Relaxed structures: P-4m2 CdZnTe2(100) [zincblende (110)] on I-42d CuGaS2(110)

4 cells of CdZnTe2(100) on 3 of CuGaS2(110), with [001] along [1-11]; the film is strained by +3.4% and +0.7% in the plane and −1.2% along its normal. The learned potential PET-MAD placed the film on the substrate, for up to three pairs of terminations. DFT then relaxed up to 6 Å on each side of the interface, with the rest of the substrate held and the rest of the film rigid, and the same atoms of each slab alone.

The interface (20 Cd, 36 Cu, 36 Ga, 72 S, 40 Te and 20 Zn atoms), relaxed in r2SCAN+rVV10:
224
Lattice="6.4373 0 0 0.2435 18.2918 0 0 0 56" pbc="T T F"
S 3.248 2.337 6.508
S 1.183 8.434 6.508
S 5.556 14.531 6.508
S 5.389 5.406 6.832
S 3.324 11.504 6.832
S 1.26 17.601 6.832
Ga 2.929 0.373 7.352
Cu 5.068 3.237 7.361
Ga 0.864 6.47 7.352
Cu 3.003 9.334 7.361
Ga 5.237 12.568 7.352
Cu 0.939 15.431 7.361
Cu 2.353 2.87 8.529
Cu 0.289 8.968 8.529
Cu 4.661 15.065 8.529
S 0.088 2.283 8.74
S 2.195 5.25 8.707
Ga 4.312 6.092 8.705
S 4.461 8.38 8.74
S 6.568 11.347 8.707
Ga 2.247 12.189 8.705
S 2.397 14.477 8.74
S 4.503 17.445 8.707
Ga 6.62 18.287 8.705
S 3.263 2.287 10.573
Ga 5.424 3.061 10.584
S 5.42 5.346 10.591
Cu 1.143 6.093 10.569
S 1.199 8.384 10.573
Ga 3.359 9.158 10.584
S 3.355 11.443 10.591
Cu 5.516 12.19 10.569
S 5.572 14.482 10.573
Ga 1.295 15.255 10.584
S 1.29 17.541 10.591
Cu 3.451 18.287 10.569
Cu 0 0 12.46
S 6.467 2.285 12.461
Ga 2.186 3.049 12.46
S 2.218 5.337 12.458
Cu 4.373 6.097 12.46
S 4.402 8.382 12.461
Ga 0.122 9.146 12.46
S 0.153 11.434 12.458
Cu 2.308 12.194 12.46
S 2.337 14.48 12.461
Ga 4.495 15.243 12.46
S 4.526 17.531 12.458
Ga 3.219 0 14.335
S 3.25 2.288 14.337
Cu 5.405 3.049 14.335
S 5.434 5.334 14.334
Ga 1.154 6.097 14.335
S 1.185 8.385 14.337
Cu 3.34 9.146 14.335
S 3.37 11.431 14.334
Ga 5.527 12.194 14.335
S 5.558 14.482 14.337
Cu 1.276 15.243 14.335
S 1.305 17.528 14.334
Ga 0 0 16.211
S 0.031 2.288 16.209
Cu 2.186 3.049 16.211
S 2.216 5.334 16.213
Ga 4.373 6.097 16.211
S 4.404 8.385 16.209
Cu 0.122 9.146 16.211
S 6.588 11.431 16.213
Ga 2.308 12.194 16.211
S 2.34 14.482 16.209
Cu 4.495 15.243 16.211
S 4.524 17.528 16.213
Cu 3.219 0 18.087
S 3.248 2.285 18.085
Ga 5.405 3.049 18.087
S 5.436 5.337 18.089
Cu 1.154 6.097 18.087
S 1.183 8.382 18.085
Ga 3.34 9.146 18.087
S 3.372 11.434 18.089
Cu 5.527 12.194 18.087
S 5.556 14.48 18.085
Ga 1.276 15.243 18.087
S 1.307 17.531 18.089
Cu 0 0 19.963
S 6.467 2.285 19.965
Ga 2.186 3.049 19.963
S 2.218 5.337 19.961
Cu 4.373 6.097 19.963
S 4.402 8.382 19.965
Ga 0.122 9.146 19.963
S 0.153 11.434 19.961
Cu 2.308 12.194 19.963
S 2.337 14.48 19.965
Ga 4.495 15.243 19.963
S 4.526 17.531 19.961
Ga 3.219 0 21.839
S 3.25 2.288 21.84
Cu 5.405 3.049 21.839
S 5.434 5.334 21.837
Ga 1.154 6.097 21.839
S 1.185 8.385 21.84
Cu 3.34 9.146 21.839
S 3.37 11.431 21.837
Ga 5.527 12.194 21.839
S 5.558 14.482 21.84
Cu 1.276 15.243 21.839
S 1.305 17.528 21.837
S 2.363 14.46 23.649
Ga 0.025 0.046 23.702
S 6.434 2.313 23.737
S 2.241 5.29 23.669
Ga 4.375 6.099 23.699
S 4.44 8.394 23.702
Cu 0.15 9.169 23.718
S 6.561 11.447 23.735
Ga 2.303 12.166 23.744
Cu 4.506 15.245 23.731
S 4.554 17.545 23.728
Cu 2.195 2.988 23.787
S 5.481 5.301 25.536
Cu 1.171 6.167 25.456
S 5.612 14.373 25.547
Ga 1.259 15.273 25.475
S 1.391 17.542 25.532
Ga 5.325 2.985 25.649
S 1.275 8.425 25.551
Ga 3.443 9.144 25.614
S 3.161 2.238 25.733
S 3.273 11.436 25.709
Cu 5.494 12.032 25.655
Cu 3.596 18.188 25.766
Ga 4.232 15.671 26.733
Cu 4.047 6.205 26.97
S 2.407 14.507 27.257
Cu 0.185 0.057 27.402
S 2.044 5.441 27.388
Ga 1.965 3.211 27.521
S 4.581 8.328 27.47
Ga 0.343 9.129 27.508
Cu 2.023 12.162 27.534
S 6.321 2.307 27.555
S 6.282 11.323 27.646
S 4.755 17.599 27.639
Cd 4.188 10.484 29.208
Te 1.577 17.312 29.638
Cd 3.152 5.998 29.707
Te 1.77 8.481 29.702
Cd 3.618 0.513 29.883
Te 2.464 3.172 30.115
Te 2.364 12.471 30.1
Cd 3.156 15.102 30.113
Te 5.358 5.785 31.549
Zn 0.324 3.424 31.683
Te 5.504 14.89 31.707
Te 5.317 10.279 31.82
Zn 0.385 12.456 31.841
Te 5.344 1.141 31.94
Zn 0.317 8.08 31.867
Zn 0.494 17.159 32.001
Cd 3.655 5.702 33.861
Cd 3.74 14.803 33.921
Cd 3.407 1.221 34.005
Te 1.78 3.523 33.967
Te 1.904 7.969 33.986
Cd 3.515 10.305 33.995
Te 1.91 12.623 34.027
Te 2.096 17.133 34.063
Te 5.253 1.174 36.16
Zn 0.286 3.449 36.161
Te 5.314 5.747 36.16
Zn 0.347 8.022 36.161
Te 5.375 10.32 36.16
Zn 0.408 12.595 36.161
Te 5.436 14.893 36.16
Zn 0.469 17.168 36.161
Te 1.802 3.45 38.348
Te 1.863 8.023 38.348
Te 1.924 12.596 38.348
Te 1.985 17.169 38.348
Cd 3.464 1.148 38.351
Cd 3.525 5.721 38.351
Cd 3.585 10.294 38.351
Cd 3.646 14.867 38.351
Te 5.253 1.174 40.538
Zn 0.286 3.449 40.539
Te 5.314 5.747 40.538
Zn 0.347 8.022 40.539
Te 5.375 10.32 40.538
Zn 0.408 12.595 40.539
Te 5.436 14.893 40.538
Zn 0.469 17.168 40.539
Cd 3.464 1.148 42.729
Te 1.802 3.45 42.726
Cd 3.525 5.721 42.729
Te 1.863 8.023 42.726
Cd 3.585 10.294 42.729
Te 1.924 12.596 42.726
Cd 3.646 14.867 42.729
Te 1.985 17.169 42.726
Te 5.253 1.174 44.916
Zn 0.286 3.449 44.917
Te 5.314 5.747 44.916
Zn 0.347 8.022 44.917
Te 5.375 10.32 44.916
Zn 0.408 12.595 44.917
Te 5.436 14.893 44.916
Zn 0.469 17.168 44.917
Te 1.858 3.462 47.055
Te 1.919 8.035 47.055
Te 1.98 12.608 47.055
Te 2.04 17.18 47.055
Cd 3.53 1.161 47.196
Cd 3.59 5.734 47.196
Cd 3.651 10.307 47.196
Cd 3.712 14.88 47.196
Zn 6.297 3.456 48.736
Zn 6.358 8.029 48.736
Zn 6.419 12.602 48.736
Zn 6.479 17.175 48.736
Te 5.175 1.185 49.489
Te 5.235 5.758 49.489
Te 5.296 10.331 49.489
Te 5.357 14.904 49.489

The strained slab of P-4m2 CdZnTe2(100) [zincblende (110)] alone (20 Cd, 40 Te and 20 Zn atoms), relaxed in r2SCAN+rVV10:
80
Lattice="6.4373 0 0 0.2435 18.2918 0 0 0 33.6" pbc="T T F"
Te 1.634 3.449 6.803
Te 1.694 8.021 6.803
Te 1.755 12.594 6.802
Te 1.817 17.167 6.805
Cd 2.997 1.144 7.502
Cd 3.058 5.717 7.501
Cd 3.118 10.29 7.501
Cd 3.179 14.863 7.502
Te 5.259 1.175 9.107
Zn 0.296 3.451 9.052
Te 5.32 5.748 9.107
Zn 0.357 8.024 9.052
Te 5.38 10.32 9.107
Zn 0.418 12.597 9.051
Te 5.441 14.894 9.108
Zn 0.478 17.169 9.052
Cd 3.465 1.134 11.313
Te 1.8 3.44 11.274
Cd 3.526 5.707 11.313
Te 1.861 8.013 11.275
Cd 3.587 10.28 11.313
Te 1.921 12.586 11.274
Cd 3.647 14.852 11.314
Te 1.983 17.159 11.275
Te 5.27 1.158 13.469
Zn 0.303 3.433 13.47
Te 5.331 5.731 13.469
Zn 0.363 8.006 13.47
Te 5.392 10.304 13.469
Zn 0.424 12.579 13.47
Te 5.453 14.877 13.469
Zn 0.485 17.152 13.47
Cd 3.48 1.132 15.66
Te 1.819 3.434 15.658
Cd 3.541 5.705 15.66
Te 1.88 8.007 15.658
Cd 3.602 10.278 15.66
Te 1.94 12.58 15.658
Cd 3.663 14.851 15.66
Te 2.001 17.153 15.658
Te 5.27 1.158 17.847
Zn 0.303 3.433 17.848
Te 5.331 5.731 17.847
Zn 0.363 8.006 17.848
Te 5.392 10.304 17.847
Zn 0.424 12.579 17.848
Te 5.453 14.877 17.847
Zn 0.485 17.152 17.848
Cd 3.48 1.132 20.038
Te 1.819 3.434 20.036
Cd 3.541 5.705 20.038
Te 1.88 8.007 20.036
Cd 3.602 10.278 20.038
Te 1.94 12.58 20.036
Cd 3.663 14.851 20.038
Te 2.001 17.153 20.036
Te 5.27 1.158 22.225
Zn 0.303 3.433 22.226
Te 5.331 5.731 22.225
Zn 0.363 8.006 22.226
Te 5.392 10.304 22.225
Zn 0.424 12.579 22.226
Te 5.453 14.877 22.225
Zn 0.485 17.152 22.226
Te 1.875 3.446 24.365
Te 1.935 8.019 24.365
Te 1.996 12.592 24.365
Te 2.057 17.165 24.365
Cd 3.546 1.145 24.505
Cd 3.607 5.718 24.505
Cd 3.668 10.291 24.505
Cd 3.729 14.864 24.505
Zn 6.313 3.44 26.045
Zn 6.374 8.013 26.045
Zn 6.435 12.586 26.045
Zn 6.496 17.159 26.045
Te 5.191 1.169 26.798
Te 5.252 5.742 26.798
Te 5.313 10.315 26.798
Te 5.374 14.888 26.798

The interface (20 Cd, 36 Cu, 36 Ga, 72 S, 40 Te and 20 Zn atoms), relaxed in r2SCAN+rVV10:
224
Lattice="6.4373 0 0 0.2435 18.2918 0 0 0 56" pbc="T T F"
S 3.248 2.337 6.54
S 1.183 8.434 6.54
S 5.556 14.531 6.54
S 5.389 5.406 6.864
S 3.324 11.504 6.864
S 1.26 17.601 6.864
Ga 2.929 0.373 7.385
Cu 5.068 3.237 7.393
Ga 0.864 6.47 7.385
Cu 3.003 9.334 7.393
Ga 5.237 12.568 7.385
Cu 0.939 15.431 7.393
Cu 2.353 2.87 8.562
Cu 0.289 8.968 8.562
Cu 4.661 15.065 8.562
S 2.195 5.25 8.739
Ga 4.312 6.092 8.737
S 6.568 11.347 8.739
Ga 2.247 12.189 8.737
S 4.503 17.445 8.739
Ga 6.62 18.287 8.737
S 0.088 2.283 8.772
S 4.461 8.38 8.772
S 2.397 14.477 8.772
S 3.263 2.287 10.606
Ga 5.424 3.061 10.616
S 5.42 5.346 10.623
Cu 1.143 6.093 10.601
S 1.199 8.384 10.606
Ga 3.359 9.158 10.616
S 3.355 11.443 10.623
Cu 5.516 12.19 10.601
S 5.572 14.482 10.606
Ga 1.295 15.255 10.616
S 1.29 17.541 10.623
Cu 3.451 18.287 10.601
Cu 0 0 12.492
S 6.467 2.285 12.494
Ga 2.186 3.049 12.492
S 2.218 5.337 12.49
Cu 4.373 6.097 12.492
S 4.402 8.382 12.494
Ga 0.122 9.146 12.492
S 0.153 11.434 12.49
Cu 2.308 12.194 12.492
S 2.337 14.48 12.494
Ga 4.495 15.243 12.492
S 4.526 17.531 12.49
Ga 3.219 0 14.368
S 3.25 2.288 14.37
Cu 5.405 3.049 14.368
S 5.434 5.334 14.366
Ga 1.154 6.097 14.368
S 1.185 8.385 14.37
Cu 3.34 9.146 14.368
S 3.37 11.431 14.366
Ga 5.527 12.194 14.368
S 5.558 14.482 14.37
Cu 1.276 15.243 14.368
S 1.305 17.528 14.366
Ga 0 0 16.244
S 0.031 2.288 16.242
Cu 2.186 3.049 16.244
S 2.216 5.334 16.245
Ga 4.373 6.097 16.244
S 4.404 8.385 16.242
Cu 0.122 9.146 16.244
S 6.588 11.431 16.245
Ga 2.308 12.194 16.244
S 2.34 14.482 16.242
Cu 4.495 15.243 16.244
S 4.524 17.528 16.245
Cu 3.219 0 18.119
S 3.248 2.285 18.118
Ga 5.405 3.049 18.119
S 5.436 5.337 18.121
Cu 1.154 6.097 18.119
S 1.183 8.382 18.118
Ga 3.34 9.146 18.119
S 3.372 11.434 18.121
Cu 5.527 12.194 18.119
S 5.556 14.48 18.118
Ga 1.276 15.243 18.119
S 1.307 17.531 18.121
Cu 0 0 19.995
S 6.467 2.285 19.997
Ga 2.186 3.049 19.995
S 2.218 5.337 19.993
Cu 4.373 6.097 19.995
S 4.402 8.382 19.997
Ga 0.122 9.146 19.995
S 0.153 11.434 19.993
Cu 2.308 12.194 19.995
S 2.337 14.48 19.997
Ga 4.495 15.243 19.995
S 4.526 17.531 19.993
Ga 3.219 0 21.871
S 3.25 2.288 21.873
Cu 5.405 3.049 21.871
S 5.434 5.334 21.869
Ga 1.154 6.097 21.871
S 1.185 8.385 21.873
Cu 3.34 9.146 21.871
S 3.37 11.431 21.869
Ga 5.527 12.194 21.871
S 5.558 14.482 21.873
Cu 1.276 15.243 21.871
S 1.305 17.528 21.869
Ga 0.009 0.017 23.739
S 4.416 8.36 23.657
Cu 6.552 9.139 23.744
Ga 2.327 12.249 23.725
S 0.046 2.3 23.78
Cu 2.212 3.047 23.773
S 2.201 5.333 23.755
Ga 4.368 6.065 23.76
S 0.18 11.437 23.765
S 2.3 14.524 23.756
Cu 4.48 15.226 23.764
S 4.539 17.52 23.755
Ga 3.3 9.165 25.479
S 3.292 2.289 25.644
S 1.204 8.302 25.574
S 3.451 11.448 25.559
S 5.483 14.386 25.642
Ga 1.175 15.233 25.641
S 1.345 17.543 25.608
Cu 3.292 0.026 25.668
Ga 5.448 3.054 25.691
S 5.406 5.325 25.657
Cu 1.186 5.964 25.688
Cu 5.693 12.059 25.824
Ga 6.261 9.508 26.858
Cu 2.12 12.383 27.045
Cu 6.146 0.161 27.124
S 4.424 8.321 27.202
Cu 4.018 6.031 27.298
Ga 2.313 3.136 27.538
S 2.149 14.555 27.543
Ga 4.345 15.181 27.48
S 0.113 2.31 27.648
S 4.473 17.442 27.557
S 1.925 5.298 27.695
S 0.28 11.459 27.796
Zn 5.383 18.127 29.591
Te 3.612 2.015 29.718
Zn 5.727 3.581 29.758
Te 4.708 5.986 29.796
Te 3.838 10.322 29.849
Zn 5.629 12.134 29.926
Te 4.911 14.669 29.925
Zn 5.383 8.391 30.492
Cd 2.514 14.952 31.446
Te 0.71 17.377 31.528
Cd 2.542 5.804 31.569
Te 0.875 12.672 31.937
Te 0.723 3.64 31.951
Cd 2.158 1.26 32.089
Te 0.96 8.169 32.068
Cd 2.548 10.495 32.271
Te 4.204 15.104 33.902
Te 4.181 1.318 34.02
Te 4.134 5.918 34.002
Zn 5.799 17.28 33.968
Zn 5.563 3.689 34.073
Zn 5.694 8.085 34.087
Zn 5.728 12.884 34.051
Te 4.463 10.49 34.233
Cd 2.368 1.323 36.226
Te 0.706 3.625 36.224
Cd 2.429 5.896 36.226
Te 0.767 8.198 36.224
Cd 2.49 10.469 36.226
Te 0.828 12.771 36.224
Cd 2.55 15.042 36.226
Te 0.889 17.344 36.224
Te 4.157 1.349 38.413
Zn 5.627 3.624 38.414
Te 4.218 5.922 38.413
Zn 5.688 8.197 38.414
Te 4.279 10.495 38.413
Zn 5.749 12.77 38.414
Te 4.34 15.068 38.413
Zn 5.81 17.343 38.414
Cd 2.368 1.323 40.604
Te 0.706 3.625 40.602
Cd 2.429 5.896 40.604
Te 0.767 8.198 40.602
Cd 2.49 10.469 40.604
Te 0.828 12.771 40.602
Cd 2.55 15.042 40.604
Te 0.889 17.344 40.602
Te 4.157 1.349 42.791
Zn 5.627 3.624 42.792
Te 4.218 5.922 42.791
Zn 5.688 8.197 42.792
Te 4.279 10.495 42.791
Zn 5.749 12.77 42.792
Te 4.34 15.068 42.791
Zn 5.81 17.343 42.792
Cd 2.368 1.323 44.982
Te 0.706 3.625 44.98
Cd 2.429 5.896 44.982
Te 0.767 8.198 44.98
Cd 2.49 10.469 44.982
Te 0.828 12.771 44.98
Cd 2.55 15.042 44.982
Te 0.889 17.344 44.98
Te 4.169 1.361 47.172
Zn 5.647 3.637 47.206
Te 4.23 5.934 47.172
Zn 5.708 8.21 47.206
Te 4.291 10.507 47.172
Zn 5.769 12.783 47.206
Te 4.351 15.08 47.172
Zn 5.83 17.356 47.206
Cd 1.902 1.331 48.775
Cd 1.963 5.904 48.775
Cd 2.024 10.477 48.775
Cd 2.085 15.05 48.775
Te 0.531 3.636 49.465
Te 0.592 8.209 49.465
Te 0.653 12.782 49.465
Te 0.714 17.355 49.465

The strained slab of P-4m2 CdZnTe2(100) [zincblende (110)] alone (20 Cd, 40 Te and 20 Zn atoms), relaxed in r2SCAN+rVV10:
80
Lattice="6.4373 0 0 0.2435 18.2918 0 0 0 33.6" pbc="T T F"
Te 4.047 1.36 6.8
Te 4.108 5.932 6.802
Te 4.168 10.506 6.8
Te 4.231 15.079 6.8
Zn 5.165 3.632 7.566
Zn 5.226 8.205 7.564
Zn 5.289 12.776 7.564
Zn 5.348 17.35 7.566
Cd 2.382 1.338 9.074
Cd 2.443 5.908 9.076
Cd 2.505 10.484 9.075
Cd 2.566 15.055 9.074
Te 0.72 3.638 9.253
Te 0.782 8.21 9.251
Te 0.843 12.783 9.252
Te 0.904 17.356 9.253
Te 4.126 1.35 11.347
Te 4.188 5.921 11.347
Te 4.249 10.495 11.348
Te 4.309 15.068 11.347
Zn 5.594 3.619 11.412
Zn 5.658 8.196 11.411
Zn 5.718 12.77 11.412
Zn 5.778 17.343 11.413
Cd 2.366 1.319 13.561
Te 0.705 3.621 13.559
Cd 2.427 5.892 13.561
Te 0.765 8.194 13.559
Cd 2.488 10.465 13.561
Te 0.826 12.767 13.559
Cd 2.549 15.038 13.561
Te 0.887 17.34 13.559
Te 4.156 1.345 15.748
Zn 5.626 3.62 15.749
Te 4.217 5.918 15.748
Zn 5.686 8.193 15.749
Te 4.278 10.491 15.748
Zn 5.747 12.766 15.749
Te 4.338 15.063 15.748
Zn 5.808 17.339 15.749
Cd 2.366 1.319 17.939
Te 0.705 3.621 17.937
Cd 2.427 5.892 17.939
Te 0.765 8.194 17.937
Cd 2.488 10.465 17.939
Te 0.826 12.767 17.937
Cd 2.549 15.038 17.939
Te 0.887 17.34 17.937
Te 4.156 1.345 20.127
Zn 5.626 3.62 20.127
Te 4.217 5.918 20.127
Zn 5.686 8.193 20.127
Te 4.278 10.491 20.127
Zn 5.747 12.766 20.127
Te 4.338 15.063 20.127
Zn 5.808 17.339 20.127
Cd 2.366 1.319 22.317
Te 0.705 3.621 22.315
Cd 2.427 5.892 22.317
Te 0.765 8.194 22.315
Cd 2.488 10.465 22.317
Te 0.826 12.767 22.315
Cd 2.549 15.038 22.317
Te 0.887 17.34 22.315
Te 4.167 1.357 24.508
Zn 5.645 3.633 24.542
Te 4.228 5.93 24.508
Zn 5.706 8.206 24.542
Te 4.289 10.503 24.508
Zn 5.767 12.779 24.542
Te 4.35 15.076 24.508
Zn 5.828 17.352 24.542
Cd 1.901 1.327 26.111
Cd 1.962 5.9 26.111
Cd 2.022 10.473 26.111
Cd 2.083 15.046 26.111
Te 0.529 3.632 26.8
Te 0.59 8.205 26.8
Te 0.651 12.778 26.8
Te 0.712 17.351 26.8
